Relaxed structures from a DFT study of GaMe3 adsorbed on Si0.5Ge0.5(100)-(2×1), with one H on each dimer atom

They can include metastable forms and reference structures, such as a clean host or a free molecule. Learned potentials proposed many of the starting structures, and made any amorphous part.

A slab (C3GaGe28H33Si28), relaxed in r2SCAN+rVV10 with the first 32 atoms held:
93
Lattice="11.0667 0 0 0 11.0667 0 0 0 32" pbc="T T F"
H 3.598 0.842 5.015
H 9.121 0.841 5.006
H 4.704 1.916 5.021
H 10.257 1.954 5.036
H 0.807 3.582 5.037
H 6.372 3.599 5.017
H 1.93 4.685 5.029
H 7.483 4.721 5.046
H 9.133 6.326 5.044
H 3.584 6.371 5
H 4.724 7.489 5.036
H 10.237 7.505 5.044
H 0.831 9.102 5.049
H 6.342 9.119 5.042
H 1.928 10.234 5.017
H 7.467 10.225 5.018
Ge 2.767 0 5.959
Ge 8.3 0 5.959
Si 0 2.767 5.959
Ge 5.533 2.767 5.959
Ge 2.767 5.533 5.959
Si 8.3 5.533 5.959
Si 0 8.3 5.959
Si 5.533 8.3 5.959
Si 1.383 1.383 7.343
Ge 6.917 1.383 7.343
Si 4.15 4.15 7.343
Ge 9.683 4.15 7.343
Si 1.383 6.917 7.343
Si 6.917 6.917 7.343
Ge 4.15 9.683 7.343
Ge 9.683 9.683 7.343
Si 5.542 0.001 8.71
Si 2.744 2.8 8.676
Si 0.034 5.517 8.707
Ge 5.53 5.536 8.722
Ge 2.752 8.28 8.74
Si 8.268 8.278 8.687
Ge 11.06 0.05 8.758
Ge 8.336 2.738 8.79
Ge 4.151 1.416 10.034
Ge 9.637 6.865 10.041
Si 1.393 9.708 10.048
Si 1.368 4.124 10.097
Si 6.934 4.165 10.059
Ge 6.91 9.669 10.105
Si 9.717 1.398 10.238
Ge 4.156 6.92 10.221
Si 2.764 0.003 11.35
Ge 5.591 2.817 11.443
Si 8.23 5.495 11.441
Ge 11.05 8.325 11.355
Si 0.057 2.784 11.559
Ge 2.708 5.471 11.587
Si 5.545 8.352 11.581
Ge 8.32 11.024 11.592
Si 1.46 1.3 12.819
Si 6.944 6.905 12.834
Si 4.077 9.778 12.81
Ge 6.874 1.393 12.946
Ge 9.649 4.19 12.891
Ge 1.284 6.981 12.907
Si 9.778 9.614 12.896
Ge 4.208 4.108 12.967
Si 5.001 0.44 14.095
Si 10.523 6.053 14.126
Ge 8.795 7.793 14.111
Ge 2.263 8.875 14.096
Si 0.513 10.592 14.055
Ge 3.268 2.176 14.15
Si 5.401 5.778 14.207
Ge 8.493 2.576 14.336
H 9.597 1.485 14.409
H 4.346 6.779 14.549
H 10.883 5.698 15.53
H 8.388 8.167 15.548
H 2.662 8.545 15.544
H 0.193 10.972 15.464
H 5.327 11.056 15.48
H 2.843 2.495 15.596
H 7.209 4.903 15.607
C 6.194 5.248 15.836
H 5.622 4.464 16.335
H 6.284 6.103 16.509
Ga 7.985 3.041 16.681
H 5.626 2.016 16.88
H 9.223 5.178 17.348
C 6.499 2.083 17.528
H 10.255 3.778 17.588
C 9.236 4.148 17.709
H 6.814 1.061 17.754
H 6.216 2.567 18.465
H 8.98 4.144 18.769
